Relaxed surfaces of TaN (Fm-3m)

Miller indices refer to the conventional cell with roughly a = 4.4 Å. A slab's termination, or an adsorbate's site, needn't be the most stable one. Unless it was free, the lattice is the bulk crystal's, which may come from another functional.

A (100) slab (4 N and 4 Ta atoms), relaxed in RPBE with the first 4 atoms held:
8
Lattice="3.1382 0 0 0 3.1382 0 0 0 21.5571" pbc="T T F"
N 0 0 9.669
Ta 1.569 1.569 9.669
Ta 0 0 11.888
N 1.569 1.569 11.888
N 1.569 1.569 7.262
Ta 0 0 7.601
Ta 1.569 1.569 13.956
N 0 0 14.295

A (100) slab (4 N and 4 Ta atoms), relaxed in RPBE with the first 4 atoms held:
8
Lattice="3.1382 0 0 0 3.1382 0 0 0 21.5571" pbc="T T F"
N 1.569 1.569 6.012
Ta 0 0 6.351
N 0 0 8.419
Ta 1.569 1.569 8.419
N 1.569 1.569 10.635
Ta 0 0 10.773
Ta 1.569 1.569 12.755
N 0 0 13.102

A (100) slab with H added as an adsorbate (1 H, 16 N and 16 Ta atoms), relaxed in RPBE with the first 16 atoms held:
33
Lattice="6.2764 0 0 0 6.2764 0 0 0 21.5571" pbc="T T F"
N 1.569 1.569 6.012
N 4.707 1.569 6.012
N 1.569 4.707 6.012
N 4.707 4.707 6.012
Ta 0 0 6.351
Ta 3.138 0 6.351
Ta 0 3.138 6.351
Ta 3.138 3.138 6.351
N 0 0 8.419
N 3.138 0 8.419
Ta 1.569 1.569 8.419
Ta 4.707 1.569 8.419
N 0 3.138 8.419
N 3.138 3.138 8.419
Ta 1.569 4.707 8.419
Ta 4.707 4.707 8.419
N 1.569 1.569 10.544
N 4.707 1.569 10.649
N 1.569 4.707 10.649
N 4.707 4.707 10.687
Ta 0.051 0.051 10.877
Ta 3.087 0.051 10.877
Ta 0.051 3.087 10.877
Ta 3.087 3.087 10.877
Ta 4.707 1.569 12.803
Ta 1.569 4.707 12.803
Ta 4.707 4.707 12.799
Ta 1.569 1.569 13.023
N 3.154 3.154 13.138
N 6.261 3.154 13.138
N 3.154 6.261 13.138
N 6.261 6.261 13.138
H 1.569 1.569 14.812

A (100) slab (16 N and 16 Ta atoms), relaxed in RPBE with the first 16 atoms held:
32
Lattice="6.2764 0 0 0 6.2764 0 0 0 21.5571" pbc="T T F"
N 1.569 1.569 6.012
N 4.707 1.569 6.012
N 1.569 4.707 6.012
N 4.707 4.707 6.012
Ta 0 0 6.351
Ta 3.138 0 6.351
Ta 0 3.138 6.351
Ta 3.138 3.138 6.351
N 0 0 8.419
N 3.138 0 8.419
Ta 1.569 1.569 8.419
Ta 4.707 1.569 8.419
N 0 3.138 8.419
N 3.138 3.138 8.419
Ta 1.569 4.707 8.419
Ta 4.707 4.707 8.419
N 1.569 1.569 10.649
N 4.707 1.569 10.649
N 1.569 4.707 10.649
N 4.707 4.707 10.65
Ta 0 0 10.827
Ta 3.138 0 10.827
Ta 0 3.138 10.827
Ta 3.138 3.138 10.827
Ta 1.569 1.569 12.794
Ta 4.707 1.569 12.793
Ta 1.569 4.707 12.793
Ta 4.707 4.707 12.793
N 0 0 13.15
N 3.139 0 13.15
N 0 3.139 13.15
N 3.139 3.139 13.15
